Relaxed surfaces of Ag2HfCl6 (P-31m)

Miller indices refer to the conventional cell with roughly a = 6.5 Å, c = 5.9 Å. A slab's termination, or an adsorbate's site, needn't be the most stable one. Unless it was free, the lattice is the bulk crystal's, which may come from another functional.

A (0001) slab (6 Ag, 18 Cl and 3 Hf atoms), relaxed in r2SCAN+rVV10 with the first 17 atoms held:
27
Lattice="6.445 0 0 -3.2225 5.5815 0 0 0 32.7858" pbc="T T F"
Cl 2.023 0 11.854
Cl -1.011 1.752 11.854
Cl 2.211 3.83 11.854
Ag 3.223 1.861 13.429
Ag 0 3.721 13.429
Cl 4.422 0 15.003
Cl 1.011 1.752 15.003
Cl -2.211 3.83 15.003
Hf 0 0 16.393
Cl 2.023 0 17.783
Cl -1.011 1.752 17.783
Cl 2.211 3.83 17.783
Ag 3.223 1.861 19.357
Ag 0 3.721 19.357
Cl 4.422 0 20.932
Cl 1.011 1.752 20.932
Cl -2.211 3.83 20.932
Cl 0.823 1.806 8.974
Cl -2.07 3.966 8.974
Cl 1.247 5.391 8.974
Ag 3.223 1.861 9.961
Hf 0 0 10.311
Hf 0 0 22.474
Ag 0 3.721 22.825
Cl 1.975 0.19 23.812
Cl 5.293 1.615 23.812
Cl 2.4 3.776 23.812

A (10-11) slab (6 Ag, 18 Cl and 3 Hf atoms), relaxed in r2SCAN+rVV10 with the first 11 atoms held:
27
Lattice="6.445 0 0 3.2225 8.1426 0 0 0 27.5845" pbc="T T F"
Cl 7.457 4.506 11.564
Cl 8.656 7.954 11.957
Cl 4.422 3.305 12.84
Ag 3.223 0.883 13.115
Cl 5.434 6.53 13.469
Hf 6.445 4.317 13.792
Cl 1.011 2.104 14.115
Ag 3.223 7.75 14.47
Cl 8.468 5.329 14.745
Cl 4.234 0.68 15.628
Cl 5.434 4.128 16.021
Cl 1.152 0.365 7.541
Cl 7.735 7.172 8.431
Cl 5.35 2.294 9.397
Hf 6.367 0.112 9.488
Cl 4.106 5.958 9.93
Ag 3.243 3.487 10.426
Cl 1.93 1.132 10.735
Ag 6.473 6.834 10.653
Cl 4.515 7.501 16.849
Ag 6.417 1.799 16.931
Ag 3.202 5.146 17.159
Cl 2.339 2.675 17.655
Hf 3.301 0.379 18.097
Cl 7.54 6.339 18.188
Cl 5.155 1.461 19.153
Cl 2.071 0.125 20.043

A (20-21) slab (10 Ag, 30 Cl and 5 Hf atoms), relaxed in r2SCAN+rVV10 with the first 23 atoms held:
45
Lattice="6.445 0 0 3.2225 13.1053 0 0 0 29.4542" pbc="T T F"
Ag 3.223 8.838 11.781
Cl 5.434 0.511 11.854
Hf 6.445 5.364 12.202
Ag 3.223 1.89 12.623
Cl 7.457 10.217 12.55
Cl 2.023 6.622 12.794
Cl 1.011 3.36 13.195
Cl 5.434 12.732 13.734
Cl 4.422 9.47 14.135
Ag 6.445 1.097 14.306
Cl 5.434 5.875 14.379
Hf 6.445 10.728 14.727
Cl 4.234 2.475 15.075
Ag 3.223 7.254 15.148
Cl 8.468 11.986 15.319
Cl 7.457 8.724 15.72
Cl 2.211 4.991 16.259
Cl 1.2 1.729 16.66
Ag 6.445 6.461 16.831
Cl 5.434 11.239 16.904
Hf 3.223 2.987 17.252
Cl 4.234 7.839 17.6
Ag 3.223 12.618 17.673
Cl 4.119 12.886 7.426
Cl 7.497 11.863 8.715
Cl 5.184 2.15 8.761
Hf 6.171 0.034 9.416
Ag 3.034 3.329 9.63
Cl 7.434 4.829 10.015
Cl 1.843 1.116 10.358
Cl 3.869 10.95 10.358
Ag 6.263 11.86 10.966
Cl 5.429 7.354 11.216
Cl 4.393 4.13 11.731
Cl 5.275 4.221 17.723
Cl 4.238 0.997 18.238
Ag 6.627 9.597 18.488
Cl 7.824 7.235 19.096
Cl 9.021 10.506 19.096
Cl 2.234 3.521 19.439
Ag 6.633 5.022 19.824
Hf 3.496 8.316 20.039
Cl 4.484 6.201 20.693
Cl 5.393 9.594 20.739
Cl 2.326 8.57 22.029

A (0001) slab (8 Ag, 24 Cl and 4 Hf atoms), relaxed in r2SCAN+rVV10 with the first 10 atoms held:
36
Lattice="6.445 0 0 -3.2225 5.5815 0 0 0 38.7145" pbc="T T F"
Hf 0 0 16.393
Cl 2.023 0 17.783
Cl -1.011 1.752 17.783
Cl 2.211 3.83 17.783
Ag 3.223 1.861 19.357
Ag 0 3.721 19.357
Cl 4.422 0 20.932
Cl 1.011 1.752 20.932
Cl -2.211 3.83 20.932
Hf 0 0 22.322
Cl 0.792 1.828 8.986
Cl -2.035 3.982 8.986
Cl 1.243 5.353 8.986
Ag 3.223 1.861 9.891
Hf 0 0 10.314
Cl 1.994 0.113 11.871
Cl 5.35 1.671 11.871
Cl 2.323 3.798 11.871
Ag 0 3.721 13.205
Ag 3.223 1.861 13.668
Cl 0.927 1.795 15
Cl -2.131 3.881 15
Cl 1.204 5.487 15
Cl 2.018 0.095 23.714
Cl 5.354 1.701 23.714
Cl 2.295 3.786 23.714
Ag 0 3.721 25.047
Ag 3.223 1.861 25.51
Cl 0.9 1.783 26.844
Cl -2.128 3.911 26.844
Cl 1.228 5.469 26.844
Hf 0 0 28.401
Ag 0 3.721 28.824
Cl 1.979 0.228 29.728
Cl 5.258 1.6 29.728
Cl 2.431 3.753 29.728
